Relaxed surfaces of Ga7AlSb8 (F-43m)

Miller indices refer to the conventional cell with roughly a = 12.4 Å. A slab's termination, or an adsorbate's site, needn't be the most stable one. Unless it was free, the lattice is the bulk crystal's, which may come from another functional.

A (110) slab (3 Al, 21 Ga and 24 Sb atoms), relaxed in r2SCAN+rVV10 with the first 16 atoms held:
48
Lattice="8.6425 0 0 0 12.2223 0 0 0 25.0895" pbc="T T F"
Al 4.321 0 11.461
Sb 2.161 4.584 11.461
Sb 6.481 4.584 11.461
Ga 0 6.113 11.461
Ga 4.321 6.111 11.461
Sb 2.154 10.69 11.461
Sb 6.488 10.69 11.461
Ga 0 12.22 11.461
Sb 0 1.527 13.622
Sb 4.321 1.532 13.628
Ga 2.162 3.056 13.623
Ga 6.48 3.056 13.623
Sb 0 7.643 13.615
Sb 4.321 7.639 13.621
Ga 2.159 9.167 13.62
Ga 6.483 9.167 13.62
Sb 2.175 4.381 6.867
Sb 6.468 4.381 6.867
Sb 2.16 10.504 6.888
Sb 6.483 10.504 6.888
Al 0 5.666 7.629
Ga 4.321 5.682 7.629
Ga 0 11.792 7.644
Ga 4.321 11.794 7.641
Ga 2.157 3.122 9.226
Ga 6.485 3.122 9.226
Ga 2.159 9.222 9.236
Ga 6.484 9.222 9.236
Sb 0 1.575 9.324
Sb 4.321 1.583 9.316
Sb 0 7.681 9.316
Sb 4.321 7.681 9.321
Ga 0 0.059 15.848
Sb 2.163 4.624 15.763
Sb 6.479 4.624 15.763
Ga 4.321 6.163 15.844
Sb 2.162 10.743 15.755
Sb 6.48 10.743 15.755
Ga 4.321 0.064 15.854
Al 0 6.181 15.87
Ga 2.166 2.617 17.443
Ga 6.476 2.617 17.443
Ga 2.165 8.739 17.435
Ga 6.478 8.739 17.435
Sb 0 1.335 18.196
Sb 4.321 1.329 18.212
Sb 4.321 7.445 18.192
Sb 0 7.479 18.221

A (100) slab (2 Al, 14 Ga and 16 Sb atoms), relaxed in r2SCAN+rVV10:
32
Lattice="8.6425 0 0 0 8.6425 0 0 0 26.5023" pbc="T T F"
Sb 3.984 2.143 8.516
Sb 0.33 2.162 8.547
Ga 6.477 2.169 8.455
Ga 2.165 6.473 8.455
Sb 4.659 6.499 8.516
Sb 8.312 6.48 8.547
Al 4.321 4.321 10.143
Ga 0 0 10.179
Ga 4.321 0 10.178
Ga 0 4.321 10.183
Sb 6.482 0.015 11.73
Sb 2.165 4.338 11.725
Sb 6.477 4.304 11.725
Sb 2.16 8.628 11.73
Ga 2.159 2.165 13.228
Ga 6.484 6.478 13.228
Ga 6.486 2.162 13.274
Ga 2.157 6.48 13.274
Sb 0.017 2.156 14.778
Sb 4.306 2.161 14.773
Sb 4.336 6.482 14.773
Sb 8.625 6.486 14.778
Ga 4.321 0 16.325
Ga 0 4.321 16.32
Ga 4.321 4.321 16.323
Al 0 0 16.36
Sb 6.465 0.338 17.986
Ga 2.152 2.156 18.047
Sb 6.483 3.991 17.955
Sb 2.159 4.652 17.955
Ga 6.49 6.486 18.047
Sb 2.178 8.305 17.986

A (111) slab (2 Al, 14 Ga and 16 Sb atoms), relaxed in r2SCAN+rVV10 with the first 12 atoms held:
32
Lattice="8.6425 0 0 -4.3212 7.4846 0 0 0 28.3942" pbc="T T F"
Sb 2.154 1.244 11.554
Sb 6.488 1.244 11.554
Sb 0 4.99 11.552
Sb 4.321 4.997 11.554
Ga 2.159 1.247 14.197
Ga 6.483 1.247 14.197
Ga 0 4.99 14.198
Ga 4.321 4.991 14.197
Sb 0 0 15.072
Sb 4.321 -0.001 15.08
Sb -2.16 3.743 15.08
Sb 2.16 3.743 15.08
Sb 4.321 2.557 7.93
Sb 0 2.128 7.984
Ga -2 3.86 7.967
Ga 2 3.86 7.967
Sb -1.464 6.447 8.007
Sb 1.464 6.447 8.007
Ga 0 2.481 10.624
Al 4.321 2.491 10.599
Ga -2.125 6.235 10.6
Ga 2.125 6.235 10.6
Ga 2.176 3.672 17.704
Ga 6.466 3.672 17.704
Al 0 0.092 17.763
Ga 4.321 0.089 17.752
Sb -2.158 6.196 18.64
Sb 2.158 6.196 18.64
Sb 4.321 2.538 18.818
Sb 0 2.565 18.786
Ga 0 5.066 20.285
Ga 4.321 5.062 20.265

A (311) slab (3 Al, 21 Ga and 24 Sb atoms), relaxed in r2SCAN+rVV10 with the first 16 atoms held:
48
Lattice="8.6425 0 0 -4.3212 14.3319 0 0 0 23.9555" pbc="T T F"
Sb 2.161 5.863 10.826
Sb 6.481 5.863 10.826
Sb 0 13.037 10.825
Sb 4.321 13.029 10.827
Ga 2.162 3.256 11.287
Ga 6.48 3.256 11.287
Al 0 10.423 11.287
Ga 4.321 10.422 11.289
Sb 0 2.605 12.669
Sb 4.321 2.602 12.662
Sb -2.167 9.77 12.673
Sb 2.167 9.77 12.673
Ga 0 0 13.13
Ga 4.321 0.001 13.128
Ga 2.162 7.167 13.13
Ga 6.48 7.167 13.13
Sb 0.712 5.346 6.916
Sb -1.463 12.479 6.941
Sb 3.641 5.33 6.959
Sb 1.466 12.499 6.959
Al 0.123 3.063 8.038
Ga -2.041 10.205 8.047
Ga 4.197 3.051 8.062
Ga 2.039 10.222 8.061
Sb 6.478 1.996 8.889
Sb 4.32 9.16 8.9
Sb 2.156 1.759 9.033
Sb 0 8.918 9.033
Ga 0.036 6.258 9.365
Ga 4.279 6.425 9.353
Ga -2.123 13.443 9.376
Ga 2.114 13.598 9.355
Sb 0.012 6.423 14.482
Sb 4.311 6.503 14.484
Sb 2.174 13.575 14.474
Sb -2.173 13.653 14.483
Ga -0.01 3.768 15.085
Al 4.352 3.893 15.084
Ga 2.173 10.92 15.087
Ga -2.148 11.059 15.087
Ga 5.606 1.113 16.098
Ga 3.099 1.151 16.127
Ga -0.887 8.297 16.106
Ga 5.253 8.342 16.136
Sb 2.154 3.494 16.59
Sb 6.513 3.458 16.626
Sb 0.025 10.651 16.609
Sb 4.319 10.689 16.625
